Relaxed structures from a DFT study of Si on Hf's site paired with one Hf vacancy in Hf2Si (I4/mcm)

They can include metastable forms and reference structures, such as a clean host or a free molecule. Learned potentials proposed many of the starting structures, and made any amorphous part.

A periodic cell (Hf62Si33), relaxed in r2SCAN:
95
Lattice="0 13.1143 0 -13.1143 0 0 -6.5571 6.5571 10.3427" pbc="T T T"
Hf -8.843 1.008 0.004
Hf -2.229 1.045 0.003
Hf -12.083 2.252 0.001
Hf -7.594 4.309 0.041
Hf -4.273 5.577 0.005
Hf -2.22 7.601 0.001
Hf -12.068 8.795 0.004
Hf -5.522 8.809 0.001
Hf -1.018 10.863 0.002
Hf -10.874 12.061 0.001
Hf -4.317 12.088 0.002
Si -9.829 3.318 1.3
Si -3.236 3.32 1.283
Si -6.584 6.548 1.298
Si -13.074 6.565 1.31
Si -9.838 9.801 1.31
Si -3.269 9.841 1.292
Si -13.109 13.113 1.296
Si -6.615 13.052 1.303
Hf -7.583 2.22 2.539
Hf -5.498 4.295 2.538
Hf -4.345 14.189 2.51
Hf -14.134 2.258 2.581
Hf -12.079 4.306 2.594
Hf -2.224 5.549 2.589
Hf -10.759 7.486 2.596
Hf -4.318 7.592 2.584
Hf -14.125 8.804 2.59
Hf -7.575 8.808 2.592
Hf -12.074 10.855 2.59
Hf -5.521 10.864 2.581
Hf -8.833 12.068 2.593
Hf -2.266 12.11 2.576
Hf -10.865 14.163 2.587
Si -9.83 3.312 3.864
Si -3.269 3.288 3.86
Si -13.08 6.566 3.874
Si -6.582 6.557 3.859
Si -9.836 9.807 3.878
Si -3.266 9.841 3.876
Si -13.111 13.108 3.877
Si -6.563 13.117 3.864
Hf -7.611 4.34 5.14
Hf -4.302 12.097 5.149
Hf -5.545 15.388 5.116
Hf -14.142 4.314 5.171
Hf -10.878 5.541 5.242
Hf -4.311 5.535 5.151
Hf -15.353 7.589 5.172
Hf -8.81 7.606 5.242
Hf -12.066 8.794 5.201
Hf -5.522 8.813 5.168
Hf -14.127 10.856 5.176
Hf -7.585 10.872 5.167
Hf -10.862 12.078 5.179
Hf -15.365 14.144 5.15
Hf -8.809 14.153 5.156
Hf -12.084 15.363 5.173
Si -6.549 13.13 6.446
Si -16.4 16.39 6.442
Si -13.122 6.564 6.482
Si -6.549 6.562 6.462
Si -16.379 9.835 6.466
Si -9.831 9.847 6.487
Si -13.103 13.104 6.473
Si -9.833 16.393 6.464
Hf -15.388 5.518 7.745
Hf -8.822 5.551 7.743
Hf -8.789 12.103 7.749
Hf -17.414 14.143 7.738
Hf -7.583 15.378 7.737
Hf -5.533 17.428 7.738
Hf -17.424 7.588 7.754
Hf -10.901 7.631 7.837
Hf -14.147 8.796 7.798
Hf -7.577 8.819 7.756
Hf -12.075 10.854 7.803
Hf -5.511 10.875 7.752
Hf -15.347 12.075 7.788
Hf -10.858 14.15 7.757
Hf -14.145 15.354 7.753
Hf -12.082 17.422 7.756
Si -13.174 6.499 9.038
Si -6.554 6.56 9.046
Si -6.544 13.128 9.034
Si -16.401 16.385 9.035
Si -9.829 16.399 9.049
Si -16.391 9.827 9.061
Si -9.799 9.879 9.059
Si -13.095 13.106 9.062
Si -12.511 8.69 10.324
Hf -7.565 10.886 10.34
Hf -17.429 12.087 10.286
Hf -15.354 14.155 10.286
Hf -14.162 17.411 10.341

A periodic cell (Hf62Si33), relaxed in r2SCAN:
95
Lattice="0 13.1143 0 -13.1143 0 0 -6.5571 6.5571 10.3427" pbc="T T T"
Si -9.831 3.282 1.276
Si -3.257 3.257 1.276
Si -13.106 6.553 1.294
Si -6.556 6.556 1.276
Si -9.827 9.832 1.293
Si -3.26 9.821 1.294
Si -13.095 13.1 1.294
Si -6.531 13.097 1.276
Hf -7.57 2.244 2.548
Hf -5.516 4.297 2.549
Hf -8.78 5.506 2.548
Hf -4.307 14.147 2.548
Hf -14.129 2.243 2.582
Hf -12.072 4.296 2.582
Hf -2.236 5.516 2.578
Hf -10.842 7.568 2.578
Hf -4.298 7.577 2.578
Hf -14.127 8.8 2.583
Hf -7.57 8.798 2.582
Hf -12.074 10.853 2.583
Hf -5.517 10.855 2.582
Hf -8.79 12.076 2.577
Hf -2.245 12.085 2.578
Hf -10.851 14.138 2.577
Si -9.822 3.266 3.857
Si -3.264 3.273 3.858
Si -6.54 6.548 3.858
Si -13.101 6.552 3.879
Si -9.826 9.827 3.878
Si -3.261 9.826 3.878
Si -13.101 13.101 3.878
Si -6.547 13.105 3.857
Hf -7.573 4.299 5.126
Hf -4.296 5.517 5.144
Hf -8.791 14.137 5.143
Hf -5.514 15.355 5.126
Hf -14.129 4.298 5.165
Hf -10.848 5.522 5.165
Hf -15.348 7.579 5.186
Hf -8.796 7.574 5.165
Hf -12.071 8.797 5.204
Hf -5.515 8.799 5.165
Hf -14.13 10.856 5.204
Hf -7.572 10.855 5.165
Hf -10.853 12.074 5.185
Hf -4.291 12.079 5.165
Hf -15.354 14.131 5.165
Hf -12.072 15.356 5.165
Si -13.104 6.548 6.472
Si -6.543 6.544 6.451
Si -16.379 9.823 6.472
Si -9.822 9.831 6.471
Si -13.097 13.105 6.471
Si -6.544 13.109 6.451
Si -16.383 16.384 6.451
Si -9.818 16.384 6.451
Hf -7.572 8.8 7.748
Hf -5.515 10.854 7.748
Hf -14.127 15.356 7.748
Hf -7.571 15.357 7.747
Hf -12.074 17.413 7.748
Hf -5.517 17.41 7.747
Hf -15.347 5.519 7.753
Hf -8.802 5.528 7.752
Hf -17.409 7.581 7.753
Hf -10.864 7.59 7.782
Hf -14.127 8.801 7.781
Hf -12.073 10.854 7.78
Hf -15.337 12.063 7.782
Hf -8.793 12.073 7.752
Hf -17.4 14.125 7.752
Hf -10.855 14.134 7.752
Si -6.538 6.543 9.036
Si -6.549 13.11 9.036
Si -16.385 16.389 9.036
Si -9.817 16.378 9.036
Si -13.089 6.54 9.054
Si -16.388 9.839 9.054
Si -9.814 9.814 9.054
Si -13.113 13.113 9.054
Hf -15.332 7.596 10.336
Hf -8.761 7.567 10.336
Hf -18.624 8.796 10.336
Si -13.1 9.828 10.336
Hf -7.578 10.856 10.336
Hf -17.44 12.087 10.336
Hf -10.87 12.057 10.336
Hf -8.801 14.127 10.336
Hf -15.36 14.166 10.336
Hf -12.071 15.35 10.336
Hf -18.631 15.356 10.336
Hf -14.131 17.417 10.336
Hf -7.571 17.411 10.336
Hf -17.401 18.641 10.336
Hf -10.841 18.602 10.336
